Relaxed structures from a DFT study of atomic N adsorbed on bare bixbyite Y2O3(111)

They can include metastable forms and reference structures, such as a clean host or a free molecule. Learned potentials proposed many of the starting structures, and made any amorphous part.

A slab (NO72Y48, net moment 1 μB), relaxed in r2SCAN+rVV10 with the first 40 atoms held:
121
Lattice="14.9658 0 0 -7.4829 12.9608 0 0 0 25" pbc="T T F"
O -0.028 6.558 5
O -1.793 9.699 5
O 1.81 9.658 5.001
O 3.585 6.307 5.317
O -3.818 6.697 5.316
O 0.222 12.912 5.317
O 9.199 3.11 5.449
O 7.665 6.412 5.45
O 10.955 0.029 5.457
O 5.573 3.434 5.451
O 2.027 3.454 5.459
O 9.457 9.473 5.458
Y 7.277 2.026 5.811
Y 9.565 5.29 5.811
Y 5.596 5.64 5.811
Y -0.003 8.639 5.75
Y -1.866 5.791 5.893
Y 3.393 8.45 5.894
Y -1.538 11.675 5.894
Y 11.103 2.109 6.04
Y 3.754 2.286 6.041
Y 1.62 5.535 6.039
Y 7.582 8.562 6.041
Y -3.504 8.785 6.039
Y 1.873 11.597 6.039
Y 0.318 2.337 6.259
Y -5.621 11.512 6.259
Y 5.294 12.068 6.259
O 1.976 0.774 6.368
O 13.301 1.325 6.368
O 7.161 10.857 6.368
O 5.379 0.816 6.641
O 11.563 4.25 6.64
O 5.496 7.889 6.642
O -0.355 4.382 6.806
O 3.86 10.463 6.805
O -3.515 11.072 6.805
O -1.696 7.598 7.076
O 1.743 7.694 7.076
O -0.058 10.624 7.076
O 7.55 2.284 7.977
O 5.679 5.271 7.978
O 9.208 5.405 7.978
O 10.993 1.899 8.213
O 3.626 2.482 8.213
O 7.825 8.573 8.211
O 0.285 2.112 8.44
O 2.003 5.133 8.361
O -4.038 8.66 8.361
O -5.801 11.648 8.436
O 2.033 12.132 8.35
O 5.503 12.153 8.438
Y 2.132 0.88 8.831
Y 5.586 1.33 8.818
Y 13.126 1.407 8.845
Y 11.011 4.16 8.808
Y 5.853 7.453 8.809
Y 7.168 10.668 8.829
Y -0.005 4.321 9.021
Y 7.481 4.319 9.018
Y -3.747 10.806 9.006
Y 3.733 10.786 9.024
Y 9.103 1.181 9.232
Y 3.946 4.473 9.217
Y 1.828 7.241 9.212
Y 9.386 7.301 9.228
Y -2.135 7.76 9.206
Y 0.31 10.939 9.168
O -0.291 6.535 9.611
O 1.952 9.453 9.621
O -1.677 9.956 9.641
O -2.015 3.508 9.68
O 5.451 9.459 9.667
O -3.449 12.942 9.675
O 7.149 0.052 9.825
O 11.34 6.156 9.817
O 3.964 6.736 9.819
O 5.756 3.23 10.058
O 9.28 3.374 10.056
O 7.41 6.358 10.058
O 13.188 0.935 10.972
O 1.681 1.045 10.956
O 7.535 10.972 10.956
O 0.346 4.256 11.233
O -4.009 10.518 11.217
O 3.652 11.116 11.225
O 9.452 0.773 11.383
O 3.399 4.371 11.384
O 9.587 7.825 11.397
O 1.676 7.288 11.704
O -1.993 7.859 11.682
O 0.298 10.713 11.653
Y -0.319 6.296 11.791
Y -1.987 10.074 11.796
Y 2.275 9.49 11.864
Y -1.64 3.093 11.999
Y 11.206 6.345 11.995
Y 3.865 6.497 11.992
Y 5.629 10.006 11.987
Y -4.005 12.832 11.989
Y 7.365 0.14 12.074
Y 1.851 2.849 12.143
Y 11.532 0.166 12.172
Y 9.372 3.007 12.227
Y 5.391 3.35 12.224
Y 7.685 6.608 12.228
Y 9 9.921 12.153
Y 14.948 0.002 12.286
O -2.004 12.113 12.539
O 7.296 2.268 12.621
O -2.034 5.178 12.576
O 9.389 5.21 12.589
O 5.769 5.514 12.585
O 4.081 8.565 12.568
O 3.805 1.938 12.721
O 11.37 2.324 12.731
O 7.266 8.683 12.729
N 0.905 11.102 12.88
O 0.015 2.079 13.034
O -5.702 11.902 13.03
O 5.67 11.936 13.039

A slab (NO72Y48, net moment 1 μB), relaxed in r2SCAN+rVV10 with the first 40 atoms held:
121
Lattice="14.9658 0 0 -7.4829 12.9608 0 0 0 25" pbc="T T F"
O -0.028 6.558 5
O -1.793 9.699 5
O 1.81 9.658 5.001
O 3.585 6.307 5.317
O -3.818 6.697 5.316
O 0.222 12.912 5.317
O 9.199 3.11 5.449
O 7.665 6.412 5.45
O 10.955 0.029 5.457
O 5.573 3.434 5.451
O 2.027 3.454 5.459
O 9.457 9.473 5.458
Y 7.277 2.026 5.811
Y 9.565 5.29 5.811
Y 5.596 5.64 5.811
Y -0.003 8.639 5.75
Y -1.866 5.791 5.893
Y 3.393 8.45 5.894
Y -1.538 11.675 5.894
Y 11.103 2.109 6.04
Y 3.754 2.286 6.041
Y 1.62 5.535 6.039
Y 7.582 8.562 6.041
Y -3.504 8.785 6.039
Y 1.873 11.597 6.039
Y 0.318 2.337 6.259
Y -5.621 11.512 6.259
Y 5.294 12.068 6.259
O 1.976 0.774 6.368
O 13.301 1.325 6.368
O 7.161 10.857 6.368
O 5.379 0.816 6.641
O 11.563 4.25 6.64
O 5.496 7.889 6.642
O -0.355 4.382 6.806
O 3.86 10.463 6.805
O -3.515 11.072 6.805
O -1.696 7.598 7.076
O 1.743 7.694 7.076
O -0.058 10.624 7.076
O 7.57 2.277 7.978
O 5.686 5.273 7.979
O 9.204 5.377 7.99
O 10.976 1.89 8.215
O 3.619 2.487 8.212
O 7.822 8.565 8.213
O 0.293 2.111 8.439
O 2.004 5.144 8.355
O -4.057 8.641 8.352
O -5.803 11.652 8.434
O 2.028 12.148 8.37
O 5.512 12.154 8.434
Y 2.136 0.875 8.83
Y 5.568 1.338 8.81
Y 11.007 4.139 8.816
Y 5.853 7.457 8.807
Y 7.176 10.666 8.83
Y 13.137 1.402 8.851
Y 0.003 4.324 9.011
Y 7.473 4.317 9.035
Y -3.749 10.789 9.012
Y 3.745 10.811 9.023
Y 9.07 1.181 9.201
Y 3.94 4.489 9.217
Y 1.824 7.253 9.207
Y 9.383 7.288 9.229
Y -2.148 7.749 9.195
Y 0.287 10.933 9.218
O -0.292 6.532 9.599
O 1.987 9.468 9.615
O -1.705 9.929 9.581
O -2.007 3.509 9.664
O 5.452 9.461 9.671
O -3.433 12.936 9.677
O 7.14 0.077 9.814
O 11.328 6.134 9.824
O 3.96 6.751 9.816
O 5.734 3.247 10.036
O 9.274 3.31 10.103
O 7.409 6.346 10.063
O 13.288 0.937 10.963
O 1.707 1.039 10.958
O 7.562 10.954 10.951
O 0.364 4.26 11.222
O -3.989 10.511 11.21
O 3.675 11.165 11.228
O 9.468 0.619 11.439
O 3.391 4.407 11.39
O 9.585 7.8 11.4
O 0.25 10.724 11.599
O 1.652 7.358 11.675
O -1.995 7.84 11.664
Y -0.311 6.305 11.778
Y 2.18 9.604 11.799
Y -1.888 10.049 11.771
Y -1.603 3.1 11.969
Y 11.22 6.338 11.996
Y 3.839 6.562 11.991
Y 5.628 9.986 11.985
Y -3.992 12.796 11.995
Y 7.226 0.077 12.061
Y 1.873 2.85 12.136
Y 9.026 9.907 12.148
Y 5.379 3.384 12.203
Y 7.68 6.61 12.233
Y 11.673 0.137 12.271
Y 9.357 3.046 12.295
Y -7.439 12.959 12.271
O 7.273 2.271 12.499
O 11.38 2.355 12.617
O -2.016 5.179 12.575
O 9.386 5.201 12.632
O 5.746 5.557 12.584
O 3.999 8.636 12.567
O 3.834 1.934 12.693
O 7.262 8.671 12.721
O -2.048 12.047 12.662
N 9.397 0.14 12.76
O 0.045 2.079 13.035
O -5.675 11.882 13.038
O 5.768 11.895 13.072
